Relaxed point defects in Sc2GeS4 (Pnma)

Each is one defect in a periodic cell, named by the atoms that it adds and removes. Nearby atoms may have rearranged, and its site needn't be the most stable one. Unless it was free, the lattice is the bulk crystal's, which may come from another functional.

Mn in place of one Sc atom (Ge12MnS48Sc23, charge +4, atomic moments summing to 2.3 μB), relaxed in r2SCAN:
84
Lattice="0 -11.1556 0 -11.8687 0 0 0 0 -13.4515" pbc="T T T"
S -4.469 -8.378 -13.016
S -4.454 -4.657 -13.031
S -4.47 -0.939 -13.014
S -0.952 -8.374 -12.471
S -0.942 -4.658 -12.465
S -0.944 -0.931 -12.47
Sc -6.905 -8.364 -12.297
Sc -6.887 -4.645 -12.303
Sc -6.906 -0.924 -12.297
Sc -10.859 -2.788 -11.854
Sc -10.859 -10.222 -11.821
Sc -10.861 -6.511 -11.846
Ge -2.247 -10.213 -11.166
S -9.307 -8.36 -11.169
Ge -2.232 -6.504 -11.159
S -9.291 -4.651 -11.159
Ge -2.227 -2.773 -11.158
S -9.308 -0.939 -11.161
S -6.336 -10.217 -10.494
S -6.309 -6.502 -10.498
S -6.306 -2.778 -10.501
S -0.398 -10.226 -9.676
S -0.368 -6.522 -9.683
S -0.364 -2.774 -9.684
Ge -8.162 -6.416 -9.078
Ge -8.163 -2.751 -9.091
Ge -8.156 -10.17 -9.012
S -3.369 -4.651 -8.982
S -3.37 -8.387 -8.934
S -3.375 -0.912 -8.935
Sc -4.953 -10.222 -8.354
Sc -4.916 -6.505 -8.35
Sc -4.915 -2.796 -8.35
Sc -0.954 -8.367 -7.883
Sc -0.945 -4.65 -7.899
Sc -0.96 -0.933 -7.888
S -6.929 -8.356 -7.723
S -6.899 -4.63 -7.741
S -6.935 -0.899 -7.733
S -10.387 -4.648 -7.151
S -10.425 -8.564 -7.004
S -10.431 -0.73 -7.008
S -1.445 -6.514 -6.287
S -1.445 -2.788 -6.286
S -1.295 -10.228 -6.157
S -4.984 -10.253 -5.735
S -4.996 -6.541 -5.733
S -4.999 -2.807 -5.737
Mn -10.955 -10.225 -5.48
Sc -10.904 -6.514 -5.535
Sc -10.905 -2.784 -5.538
Sc -6.965 -8.376 -5.108
Sc -6.95 -4.654 -5.105
Sc -6.957 -0.941 -5.117
S -8.619 -10.243 -4.522
S -8.493 -6.519 -4.451
Ge -3.722 -8.409 -4.401
Ge -3.706 -4.715 -4.407
S -8.496 -2.785 -4.44
Ge -3.718 -1.007 -4.405
S -11.447 -8.453 -3.827
S -11.473 -4.648 -3.772
S -11.448 -0.838 -3.834
S -5.576 -8.388 -2.964
S -5.553 -4.659 -2.965
S -5.573 -0.932 -2.967
Ge -9.553 -0.856 -2.388
S -2.564 -10.236 -2.302
Ge -9.59 -8.393 -2.323
S -2.565 -6.527 -2.325
Ge -9.63 -4.628 -2.279
S -2.558 -2.776 -2.32
Sc -0.994 -8.393 -1.65
Sc -1.016 -4.65 -1.643
Sc -0.98 -0.92 -1.65
Sc -4.969 -10.237 -1.163
Sc -4.969 -6.521 -1.171
Sc -4.965 -2.793 -1.173
S -10.903 -10.216 -1.009
S -10.918 -6.527 -1.042
S -10.921 -2.774 -1.045
S -7.411 -10.222 -0.452
S -7.408 -6.504 -0.443
S -7.405 -2.783 -0.446

Mn in place of one Sc atom (Ge12MnS48Sc23, charge +2, atomic moments summing to 2.3 μB), relaxed in r2SCAN:
84
Lattice="0 -11.1556 0 -11.8687 0 0 0 0 -13.4515" pbc="T T T"
S -4.481 -8.374 -13.005
S -4.468 -4.652 -13.017
S -4.481 -0.934 -13.005
S -0.969 -8.364 -12.462
S -0.965 -4.645 -12.453
S -0.964 -0.918 -12.463
Sc -6.914 -8.37 -12.296
Sc -6.899 -4.649 -12.301
Sc -6.915 -0.928 -12.297
Sc -10.896 -6.508 -11.872
Sc -10.897 -2.786 -11.878
Sc -10.898 -10.221 -11.845
Ge -2.295 -10.19 -11.169
S -9.336 -8.358 -11.215
Ge -2.276 -6.482 -11.156
S -9.324 -4.645 -11.209
Ge -2.276 -2.746 -11.155
S -9.338 -0.935 -11.211
S -6.366 -10.225 -10.489
S -6.34 -6.509 -10.493
S -6.342 -2.785 -10.493
S -0.428 -10.222 -9.681
S -0.391 -6.514 -9.688
S -0.391 -2.773 -9.689
Ge -8.202 -6.468 -9.068
Ge -8.212 -2.789 -9.08
Ge -8.209 -10.206 -9.01
S -3.4 -8.389 -8.887
S -3.395 -4.652 -8.943
S -3.404 -0.917 -8.892
Sc -4.991 -10.228 -8.337
Sc -4.953 -6.504 -8.334
Sc -4.955 -2.803 -8.333
Sc -0.966 -8.358 -7.894
Sc -0.952 -4.647 -7.899
Sc -0.967 -0.935 -7.896
S -6.939 -8.367 -7.729
S -6.918 -4.644 -7.741
S -6.94 -0.917 -7.735
S -10.401 -4.65 -7.159
S -10.443 -8.563 -7.017
S -10.445 -0.737 -7.019
S -1.436 -6.51 -6.288
S -1.434 -2.784 -6.286
S -1.287 -10.224 -6.166
S -4.971 -10.241 -5.725
S -4.98 -6.526 -5.724
S -4.979 -2.797 -5.727
Mn -10.952 -10.227 -5.49
Sc -10.899 -6.515 -5.538
Sc -10.897 -2.788 -5.539
Sc -6.924 -8.374 -5.119
Sc -6.911 -4.65 -5.115
Sc -6.92 -0.933 -5.125
S -8.584 -10.238 -4.553
S -8.468 -6.518 -4.496
S -8.469 -2.783 -4.487
Ge -3.673 -8.365 -4.397
Ge -3.658 -4.666 -4.405
Ge -3.673 -0.966 -4.398
S -11.419 -8.46 -3.829
S -11.448 -4.652 -3.772
S -11.419 -0.841 -3.835
S -5.542 -8.379 -2.962
S -5.521 -4.654 -2.963
S -5.544 -0.928 -2.963
Ge -9.507 -0.888 -2.383
S -2.531 -10.236 -2.257
Ge -9.529 -8.421 -2.342
S -2.538 -6.528 -2.283
Ge -9.578 -4.654 -2.285
S -2.533 -2.784 -2.28
Sc -0.947 -8.387 -1.631
Sc -0.973 -4.655 -1.623
Sc -0.939 -0.927 -1.632
Sc -4.957 -10.233 -1.16
Sc -4.958 -6.517 -1.164
Sc -4.955 -2.79 -1.167
S -10.912 -2.786 -1.053
S -10.892 -10.23 -1.021
S -10.91 -6.53 -1.05
S -7.396 -10.228 -0.457
S -7.393 -6.509 -0.447
S -7.39 -2.789 -0.45

Mn in place of one Sc atom (Ge12MnS48Sc23, atomic moments summing to 3.8 μB), loosely relaxed in r2SCAN:
84
Lattice="0 -11.1556 0 -11.8687 0 0 0 0 -13.4515" pbc="T T T"
S -4.446 -8.371 -12.969
S -4.491 -4.648 -12.953
S -4.509 -0.932 -12.965
S -0.865 -8.493 -12.492
S -0.997 -4.658 -12.437
S -1.104 -0.957 -12.449
Sc -6.888 -8.366 -12.29
Sc -6.946 -4.642 -12.258
Sc -6.938 -0.913 -12.314
Mn -11.042 -10.102 -12.003
Sc -10.965 -6.474 -11.845
Sc -11.029 -2.752 -11.842
S -9.52 -0.683 -11.435
S -9.358 -8.389 -11.254
S -9.421 -4.598 -11.317
Ge -2.271 -10.094 -11.157
Ge -2.465 -2.515 -11.099
Ge -2.465 -6.143 -10.98
S -6.518 -10.242 -10.5
S -6.375 -6.506 -10.469
S -6.419 -2.77 -10.466
S -0.349 -10.201 -9.758
S -0.47 -6.482 -9.691
S -0.498 -2.756 -9.697
Ge -8.746 -10.202 -9.596
S -3.397 -4.707 -8.965
S -3.425 -0.91 -8.986
S -3.457 -8.433 -8.896
Ge -8.209 -6.551 -8.95
Ge -8.187 -2.799 -8.849
Sc -5.142 -10.242 -8.33
Sc -4.996 -6.574 -8.289
Sc -4.973 -2.779 -8.318
Sc -0.959 -8.374 -7.918
Sc -0.947 -4.639 -7.883
Sc -0.943 -0.913 -7.918
S -6.901 -8.296 -7.709
S -6.899 -4.629 -7.683
S -6.84 -1.05 -7.665
S -10.394 -8.365 -7.198
S -10.399 -4.643 -7.162
S -10.389 -0.937 -7.189
S -1.402 -10.227 -6.301
S -1.419 -6.516 -6.291
S -1.42 -2.765 -6.284
S -4.945 -10.225 -5.73
S -4.915 -6.502 -5.689
S -4.874 -2.85 -5.678
Sc -10.844 -10.234 -5.583
Sc -10.873 -6.516 -5.565
Sc -10.871 -2.783 -5.55
Sc -6.842 -8.367 -5.128
Sc -6.846 -4.649 -5.062
Sc -6.825 -0.933 -5.101
S -8.41 -10.223 -4.488
S -8.417 -2.786 -4.499
Ge -3.609 -8.407 -4.441
S -8.436 -6.515 -4.45
Ge -3.577 -4.683 -4.411
Ge -3.544 -1.018 -4.347
S -11.383 -8.401 -3.772
S -11.417 -4.668 -3.76
S -11.401 -0.927 -3.75
S -5.459 -8.375 -2.953
S -5.453 -4.668 -2.929
S -5.45 -0.947 -2.94
Ge -9.478 -8.427 -2.344
Ge -9.537 -4.747 -2.303
Ge -9.539 -1.028 -2.266
S -2.489 -10.261 -2.237
S -2.479 -6.548 -2.161
S -2.516 -2.808 -2.234
Sc -0.895 -8.42 -1.635
Sc -0.928 -4.683 -1.588
Sc -0.937 -0.974 -1.596
Sc -4.912 -10.223 -1.155
Sc -4.926 -6.517 -1.132
Sc -4.949 -2.803 -1.134
S -10.875 -10.288 -0.964
S -10.859 -6.535 -1.013
S -10.901 -2.805 -0.989
S -7.341 -10.207 -0.486
S -7.362 -6.506 -0.442
S -7.382 -2.794 -0.449

Mn in place of one Sc atom (Ge12MnS48Sc23, charge -2, atomic moments summing to 4 μB), relaxed in r2SCAN:
84
Lattice="0 -11.1556 0 -11.8687 0 0 0 0 -13.4515" pbc="T T T"
S -4.496 -8.369 -12.981
S -4.497 -4.646 -12.979
S -4.496 -0.928 -12.977
S -1.032 -8.29 -12.458
S -0.985 -4.649 -12.453
S -1.056 -0.935 -12.426
Sc -6.927 -8.364 -12.3
Sc -6.938 -4.644 -12.277
Sc -6.928 -0.937 -12.303
Mn -10.995 -10.189 -11.927
Sc -10.945 -6.496 -11.847
Sc -10.987 -2.745 -11.846
S -9.357 -8.404 -11.262
S -9.393 -4.612 -11.329
S -9.377 -0.844 -11.299
Ge -2.312 -6.419 -11.208
Ge -2.28 -10.115 -11.107
Ge -2.402 -2.618 -11.082
S -6.476 -10.231 -10.52
S -6.378 -6.508 -10.487
S -6.38 -2.788 -10.483
S -0.403 -10.201 -9.688
S -0.465 -6.495 -9.686
S -0.478 -2.761 -9.674
Ge -8.68 -10.253 -9.581
Ge -8.203 -6.55 -8.965
S -3.462 -8.427 -8.876
Ge -8.194 -2.795 -8.948
S -3.449 -0.9 -8.928
S -3.437 -4.642 -8.848
Sc -5.153 -10.23 -8.314
Sc -4.988 -6.53 -8.301
Sc -5.001 -2.774 -8.28
Sc -0.988 -8.381 -7.901
Sc -0.992 -4.645 -7.881
Sc -0.988 -0.904 -7.893
S -6.898 -8.282 -7.707
S -6.91 -4.646 -7.702
S -6.901 -1.014 -7.706
S -10.417 -8.376 -7.194
S -10.431 -4.652 -7.184
S -10.42 -0.93 -7.195
S -1.424 -10.22 -6.256
S -1.43 -6.516 -6.266
S -1.428 -2.774 -6.261
S -4.943 -10.228 -5.721
S -4.89 -6.492 -5.683
S -4.885 -2.806 -5.677
Sc -10.861 -10.233 -5.572
Sc -10.876 -6.52 -5.58
Sc -10.872 -2.787 -5.574
Sc -6.835 -8.357 -5.138
Sc -6.814 -4.638 -5.115
Sc -6.835 -0.937 -5.141
S -8.414 -2.803 -4.556
S -8.411 -10.224 -4.549
S -8.422 -6.483 -4.532
Ge -3.589 -8.307 -4.391
Ge -3.571 -4.606 -4.386
Ge -3.581 -0.877 -4.366
S -11.406 -8.393 -3.772
S -11.397 -4.672 -3.776
S -11.414 -0.944 -3.763
S -5.469 -8.36 -2.949
S -5.461 -4.649 -2.935
S -5.473 -0.928 -2.946
Ge -9.474 -4.806 -2.398
Ge -9.543 -8.503 -2.293
Ge -9.567 -0.998 -2.272
S -2.488 -10.26 -2.174
S -2.49 -6.524 -2.176
S -2.493 -2.834 -2.173
Sc -0.915 -8.385 -1.599
Sc -0.876 -4.68 -1.582
Sc -0.921 -0.982 -1.57
Sc -4.93 -10.226 -1.152
Sc -4.94 -6.507 -1.14
Sc -4.938 -2.793 -1.142
S -10.891 -10.249 -0.99
S -10.847 -6.551 -1.01
S -10.878 -2.788 -0.987
S -7.361 -10.227 -0.477
S -7.373 -6.501 -0.463
S -7.369 -2.798 -0.467

Mn in place of one Sc atom (Ge12MnS48Sc23, charge -4), loosely relaxed in r2SCAN:
84
Lattice="0 -11.1556 0 -11.8687 0 0 0 0 -13.4515" pbc="T T T"
S -4.53 -8.354 -12.962
S -4.538 -4.659 -12.919
S -4.581 -0.928 -12.917
S -1.074 -8.39 -12.463
S -1.014 -4.765 -12.496
S -1.155 -0.968 -12.423
Sc -7.009 -8.377 -12.264
Sc -7.098 -0.905 -12.287
Sc -7.02 -4.672 -12.24
Mn -11.327 -10.324 -12.14
Sc -10.981 -6.575 -11.922
Sc -11.049 -2.722 -11.915
S -9.633 -8.716 -11.751
S -9.604 -0.817 -11.675
S -9.475 -4.662 -11.373
Ge -2.312 -6.445 -11.15
Ge -2.179 -10.155 -11.142
Ge -2.514 -2.53 -10.9
S -6.562 -10.198 -10.506
S -6.418 -6.562 -10.499
S -6.417 -2.769 -10.483
S -0.312 -10.237 -9.732
Ge -8.799 -9.559 -9.666
S -0.429 -6.535 -9.685
S -0.484 -2.799 -9.677
Ge -8.328 -7.089 -9.069
S -3.407 -4.708 -8.879
Ge -8.174 -2.798 -8.884
S -3.419 -0.977 -8.935
S -3.479 -8.414 -8.825
Sc -5.168 -10.266 -8.366
Sc -5.098 -6.544 -8.3
Sc -5.003 -2.864 -8.243
Sc -0.983 -8.427 -7.937
Sc -0.967 -4.668 -7.884
Sc -0.906 -0.914 -7.94
S -6.822 -4.571 -7.661
S -6.832 -1.075 -7.661
S -6.802 -8.362 -7.622
S -10.41 -8.392 -7.166
S -10.411 -4.665 -7.188
S -10.366 -0.959 -7.169
S -1.387 -10.26 -6.284
S -1.403 -6.549 -6.278
S -1.415 -2.776 -6.285
S -4.921 -10.279 -5.732
S -4.836 -6.49 -5.654
Sc -10.86 -6.532 -5.589
Sc -10.88 -2.805 -5.584
S -4.78 -2.749 -5.612
Sc -10.822 -10.263 -5.548
Sc -6.617 -4.623 -5.182
Sc -6.713 -8.372 -5.1
Sc -6.774 -0.9 -5.111
S -8.355 -10.213 -4.57
S -8.35 -6.423 -4.556
S -8.373 -2.881 -4.547
Ge -3.545 -0.694 -4.34
Ge -3.42 -8.013 -4.218
Ge -3.428 -4.353 -4.231
S -11.378 -8.413 -3.77
S -11.317 -4.683 -3.8
S -11.4 -0.955 -3.761
S -5.4 -8.337 -2.921
S -5.404 -4.61 -2.908
S -5.435 -0.912 -2.913
Ge -9.139 -4.687 -2.815
S -2.523 -10.273 -2.154
Ge -9.576 -8.433 -2.185
S -2.475 -6.568 -2.207
S -2.484 -2.875 -2.172
Ge -9.612 -1 -2.157
Sc -0.783 -4.713 -1.57
Sc -0.852 -8.48 -1.523
Sc -0.893 -0.944 -1.504
Sc -4.955 -10.223 -1.085
Sc -4.962 -6.505 -1.098
Sc -4.962 -2.789 -1.069
S -10.883 -6.648 -1.041
S -10.939 -2.779 -1.024
S -10.94 -10.316 -0.914
S -7.372 -10.216 -0.523
S -7.394 -6.503 -0.482
S -7.392 -2.819 -0.463

Mn in place of one Sc atom (Ge12MnS48Sc23, charge -3, atomic moments summing to 4.6 μB), relaxed in r2SCAN:
84
Lattice="0 -11.1556 0 -11.8687 0 0 0 0 -13.4515" pbc="T T T"
S -4.509 -8.389 -12.988
S -4.501 -4.681 -12.98
S -4.503 -0.957 -12.97
S -1.079 -8.305 -12.395
S -0.981 -4.674 -12.435
S -1.079 -0.87 -12.363
Sc -6.951 -8.375 -12.318
Sc -6.945 -4.661 -12.32
Sc -6.939 -0.953 -12.329
Mn -11.101 -10.192 -11.898
Sc -11.163 -2.725 -11.934
Sc -10.998 -6.513 -11.83
S -9.393 -8.446 -11.293
S -9.421 -4.534 -11.299
Ge -2.332 -6.38 -11.161
S -9.371 -0.934 -11.206
Ge -2.375 -10.021 -10.986
Ge -2.552 -2.539 -10.812
S -6.482 -10.23 -10.549
S -6.402 -6.513 -10.527
S -6.416 -2.802 -10.55
Ge -8.649 -10.239 -9.553
S -0.453 -10.175 -9.626
S -0.488 -6.466 -9.643
S -0.509 -2.731 -9.624
Ge -8.499 -2.827 -9.44
Ge -8.211 -6.515 -8.972
S -3.465 -8.399 -8.882
S -3.463 -4.571 -8.871
S -3.486 -0.93 -8.91
Sc -5.217 -10.191 -8.287
Sc -5.034 -6.477 -8.302
Sc -5.173 -2.764 -8.221
Sc -1.005 -8.352 -7.857
S -6.947 -4.699 -7.777
Sc -1.021 -4.611 -7.846
Sc -1.013 -0.878 -7.843
S -6.918 -8.266 -7.712
S -6.923 -0.933 -7.743
S -10.425 -8.341 -7.177
S -10.444 -4.615 -7.209
S -10.435 -0.893 -7.194
S -1.424 -10.189 -6.205
S -1.421 -6.476 -6.225
S -1.432 -2.746 -6.214
S -4.923 -10.205 -5.726
S -4.839 -6.552 -5.709
S -4.875 -2.857 -5.696
Sc -10.851 -6.475 -5.574
Sc -10.87 -2.753 -5.588
Sc -10.838 -10.201 -5.549
Sc -6.671 -4.706 -5.24
Sc -6.673 -0.966 -5.225
Sc -6.787 -8.403 -5.145
S -8.368 -10.309 -4.564
S -8.379 -6.475 -4.592
S -8.367 -2.866 -4.625
Ge -3.543 -8.627 -4.386
Ge -3.493 -4.901 -4.334
Ge -3.336 -1.092 -4.037
S -11.387 -8.336 -3.756
S -11.283 -4.61 -3.781
S -11.379 -0.9 -3.76
S -5.429 -4.701 -2.951
S -5.434 -8.424 -2.945
S -5.42 -0.983 -2.928
Ge -9.123 -4.425 -2.79
Ge -9.448 -0.695 -2.402
Ge -9.559 -8.296 -2.23
S -2.48 -10.297 -2.122
S -2.436 -6.465 -2.122
S -2.431 -2.772 -2.143
Sc -0.892 -8.371 -1.556
Sc -0.716 -4.655 -1.542
Sc -0.793 -0.947 -1.456
Sc -4.92 -6.535 -1.165
Sc -4.941 -10.258 -1.146
Sc -4.913 -2.827 -1.143
S -10.839 -10.194 -0.97
S -10.859 -2.734 -0.987
S -10.884 -6.607 -0.945
S -7.383 -10.248 -0.491
S -7.374 -6.519 -0.493
S -7.361 -2.806 -0.506

Mn in place of one Sc atom (Ge12MnS48Sc23, charge -1, atomic moments summing to 4.6 μB), loosely relaxed in r2SCAN:
84
Lattice="0 -11.1556 0 -11.8687 0 0 0 0 -13.4515" pbc="T T T"
S -4.494 -8.369 -12.992
S -4.496 -4.647 -12.983
S -4.499 -0.934 -12.974
S -1.027 -8.256 -12.48
S -0.934 -4.669 -12.481
S -1.062 -0.894 -12.403
Sc -6.925 -8.364 -12.303
Sc -6.937 -4.637 -12.274
Sc -6.935 -0.934 -12.294
Mn -10.969 -10.24 -11.907
Sc -10.916 -6.49 -11.844
Sc -11.011 -2.745 -11.842
S -9.35 -8.413 -11.254
Ge -2.283 -6.405 -11.264
S -9.391 -4.596 -11.294
Ge -2.258 -10.064 -11.155
S -9.363 -0.883 -11.222
Ge -2.51 -2.523 -10.949
S -6.478 -10.218 -10.515
S -6.38 -6.497 -10.488
S -6.368 -2.777 -10.476
S -0.402 -10.181 -9.698
S -0.457 -6.483 -9.699
S -0.499 -2.749 -9.673
Ge -8.677 -10.186 -9.549
Ge -8.202 -6.509 -8.95
Ge -8.218 -2.735 -8.992
S -3.439 -0.912 -8.99
S -3.457 -8.41 -8.891
S -3.439 -4.607 -8.875
Sc -5.147 -10.193 -8.334
Sc -4.978 -6.509 -8.325
Sc -5.015 -2.766 -8.245
Sc -0.984 -8.373 -7.908
Sc -0.99 -4.633 -7.887
Sc -0.981 -0.888 -7.898
S -6.91 -8.257 -7.715
S -6.905 -4.635 -7.697
S -6.89 -0.986 -7.707
S -10.411 -8.363 -7.186
S -10.43 -4.643 -7.182
S -10.414 -0.923 -7.196
S -1.434 -10.217 -6.262
S -1.445 -6.503 -6.278
S -1.426 -2.761 -6.259
S -4.988 -10.184 -5.751
S -4.915 -6.514 -5.69
S -4.886 -2.829 -5.653
Sc -10.868 -10.227 -5.572
Sc -10.893 -6.51 -5.579
Sc -10.867 -2.779 -5.575
Sc -6.873 -8.377 -5.13
Sc -6.816 -4.613 -5.108
Sc -6.788 -0.926 -5.142
S -8.419 -10.249 -4.527
Ge -3.641 -8.495 -4.479
S -8.443 -6.455 -4.477
S -8.409 -2.765 -4.5
Ge -3.562 -4.837 -4.379
Ge -3.446 -1.184 -4.202
S -11.408 -8.394 -3.77
S -11.381 -4.666 -3.774
S -11.425 -0.946 -3.765
S -5.479 -8.384 -2.963
S -5.467 -4.677 -2.938
S -5.448 -0.952 -2.938
Ge -9.409 -4.919 -2.448
Ge -9.564 -8.542 -2.251
Ge -9.54 -1.082 -2.331
S -2.499 -10.249 -2.204
S -2.488 -6.466 -2.197
S -2.503 -2.761 -2.242
Sc -0.938 -8.369 -1.632
Sc -0.856 -4.64 -1.6
Sc -0.897 -0.926 -1.537
Sc -4.944 -10.23 -1.152
Sc -4.947 -6.512 -1.147
Sc -4.955 -2.797 -1.138
S -10.908 -10.225 -0.974
S -10.836 -6.552 -1.038
S -10.904 -2.75 -0.981
S -7.372 -10.234 -0.472
S -7.383 -6.496 -0.461
S -7.383 -2.795 -0.466

Mn in place of one Sc atom (Ge12MnS48Sc23, charge +1, atomic moments summing to 3 μB), relaxed in r2SCAN:
84
Lattice="0 -11.1556 0 -11.8687 0 0 0 0 -13.4515" pbc="T T T"
S -4.478 -8.373 -12.994
S -4.466 -4.652 -13.006
S -4.48 -0.935 -12.994
S -0.971 -0.914 -12.458
S -0.982 -8.363 -12.448
S -0.992 -4.642 -12.424
Sc -6.911 -8.374 -12.3
Sc -6.9 -4.653 -12.301
Sc -6.914 -0.931 -12.303
Sc -10.915 -10.221 -11.875
Sc -10.908 -6.515 -11.866
Sc -10.911 -2.782 -11.885
S -9.349 -8.369 -11.245
S -9.345 -4.642 -11.236
S -9.35 -0.929 -11.235
Ge -2.309 -10.16 -11.134
Ge -2.301 -6.453 -11.123
Ge -2.289 -2.731 -11.132
S -6.37 -10.23 -10.497
S -6.359 -6.516 -10.483
S -6.359 -2.792 -10.492
S -0.427 -10.217 -9.674
S -0.398 -6.509 -9.673
S -0.395 -2.767 -9.676
Ge -8.255 -10.232 -9.059
Ge -8.244 -2.813 -9.084
Ge -8.218 -6.501 -9.034
S -3.405 -8.401 -8.869
S -3.398 -4.657 -8.931
S -3.407 -0.921 -8.874
Sc -5.022 -10.239 -8.317
Sc -4.975 -6.513 -8.315
Sc -4.983 -2.802 -8.32
Sc -0.969 -8.358 -7.891
Sc -0.954 -4.647 -7.887
Sc -0.972 -0.933 -7.893
S -6.928 -8.37 -7.732
S -6.917 -4.654 -7.732
S -6.934 -0.93 -7.746
S -10.399 -4.646 -7.152
S -10.44 -8.56 -7.015
S -10.446 -0.733 -7.019
S -1.427 -6.514 -6.279
S -1.427 -2.779 -6.28
S -1.282 -10.222 -6.157
S -4.962 -10.236 -5.714
S -4.964 -6.516 -5.707
S -4.962 -2.794 -5.718
Mn -10.951 -10.223 -5.497
Sc -10.887 -6.509 -5.533
Sc -10.89 -2.788 -5.539
Sc -6.85 -0.932 -5.158
Sc -6.863 -8.366 -5.133
Sc -6.881 -4.648 -5.107
S -8.561 -10.243 -4.513
S -8.445 -6.529 -4.527
S -8.454 -2.749 -4.501
Ge -3.612 -8.355 -4.358
Ge -3.617 -4.661 -4.393
Ge -3.61 -0.965 -4.366
S -11.404 -8.457 -3.832
S -11.434 -4.651 -3.764
S -11.396 -0.84 -3.846
S -5.513 -8.383 -2.953
S -5.497 -4.652 -2.956
S -5.512 -0.925 -2.961
Ge -9.393 -0.885 -2.535
Ge -9.487 -8.45 -2.391
S -2.514 -6.535 -2.265
S -2.505 -2.759 -2.257
S -2.496 -10.237 -2.236
Ge -9.596 -4.661 -2.23
Sc -0.912 -8.391 -1.606
Sc -0.965 -4.646 -1.602
Sc -0.881 -0.919 -1.612
Sc -4.948 -6.517 -1.157
Sc -4.945 -2.788 -1.16
Sc -4.941 -10.234 -1.15
S -10.868 -10.218 -1.034
S -10.909 -6.51 -1.033
S -10.906 -2.813 -1.044
S -7.381 -10.231 -0.473
S -7.379 -6.514 -0.453
S -7.377 -2.793 -0.459

Mn in place of one Sc atom (Ge12MnS48Sc23, charge +1, atomic moments summing to 3.1 μB), relaxed in HSE06:
84
Lattice="0 -11.1556 0 -11.8687 0 0 0 0 -13.4515" pbc="T T T"
S -4.478 -8.372 -12.997
S -4.468 -4.653 -13.003
S -4.482 -0.937 -12.995
S -0.958 -0.917 -12.452
S -0.971 -8.361 -12.44
S -0.981 -4.643 -12.42
Sc -6.91 -8.372 -12.299
Sc -6.899 -4.652 -12.297
Sc -6.914 -0.932 -12.303
Sc -10.919 -10.223 -11.885
Sc -10.912 -6.514 -11.871
Sc -10.913 -2.785 -11.893
S -9.349 -8.372 -11.23
S -9.344 -4.643 -11.227
S -9.35 -0.929 -11.221
Ge -2.316 -10.162 -11.131
Ge -2.312 -6.449 -11.118
Ge -2.299 -2.736 -11.129
S -6.368 -10.23 -10.499
S -6.354 -6.513 -10.485
S -6.355 -2.792 -10.493
S -0.428 -10.215 -9.685
S -0.404 -6.503 -9.679
S -0.4 -2.772 -9.683
Ge -8.265 -10.233 -9.084
Ge -8.246 -2.811 -9.096
Ge -8.22 -6.496 -9.048
S -3.402 -4.656 -8.952
S -3.406 -8.401 -8.898
S -3.409 -0.923 -8.902
Sc -5.027 -10.241 -8.313
Sc -4.98 -6.516 -8.309
Sc -4.986 -2.801 -8.313
Sc -0.977 -8.35 -7.91
Sc -0.957 -4.645 -7.889
Sc -0.981 -0.938 -7.913
S -6.921 -0.932 -7.755
S -6.916 -8.366 -7.74
S -6.905 -4.651 -7.737
S -10.402 -4.647 -7.148
S -10.456 -8.558 -7.022
S -10.46 -0.74 -7.029
S -1.427 -6.514 -6.286
S -1.43 -2.776 -6.289
S -1.29 -10.221 -6.192
S -4.967 -10.233 -5.711
S -4.971 -6.514 -5.699
S -4.97 -2.798 -5.709
Mn -10.934 -10.227 -5.455
Sc -10.889 -6.51 -5.531
Sc -10.897 -2.789 -5.538
Sc -6.841 -0.927 -5.166
Sc -6.859 -8.362 -5.137
Sc -6.876 -4.647 -5.114
S -8.534 -10.245 -4.48
S -8.443 -6.525 -4.513
S -8.455 -2.745 -4.492
Ge -3.605 -4.668 -4.382
Ge -3.605 -0.969 -4.355
Ge -3.604 -8.352 -4.348
S -11.4 -8.438 -3.812
S -11.435 -4.653 -3.764
S -11.385 -0.863 -3.826
S -5.509 -8.379 -2.954
S -5.494 -4.653 -2.957
S -5.511 -0.931 -2.96
Ge -9.381 -0.893 -2.523
Ge -9.49 -8.443 -2.366
S -2.517 -6.527 -2.267
Ge -9.581 -4.661 -2.251
S -2.508 -2.764 -2.26
S -2.497 -10.236 -2.244
Sc -0.919 -8.386 -1.596
Sc -0.957 -4.644 -1.592
Sc -0.887 -0.92 -1.603
Sc -4.938 -10.234 -1.152
Sc -4.949 -6.515 -1.156
Sc -4.947 -2.791 -1.158
S -10.882 -10.215 -1.039
S -10.918 -6.509 -1.033
S -10.917 -2.82 -1.044
S -7.374 -10.229 -0.469
S -7.375 -2.796 -0.453
S -7.377 -6.509 -0.449
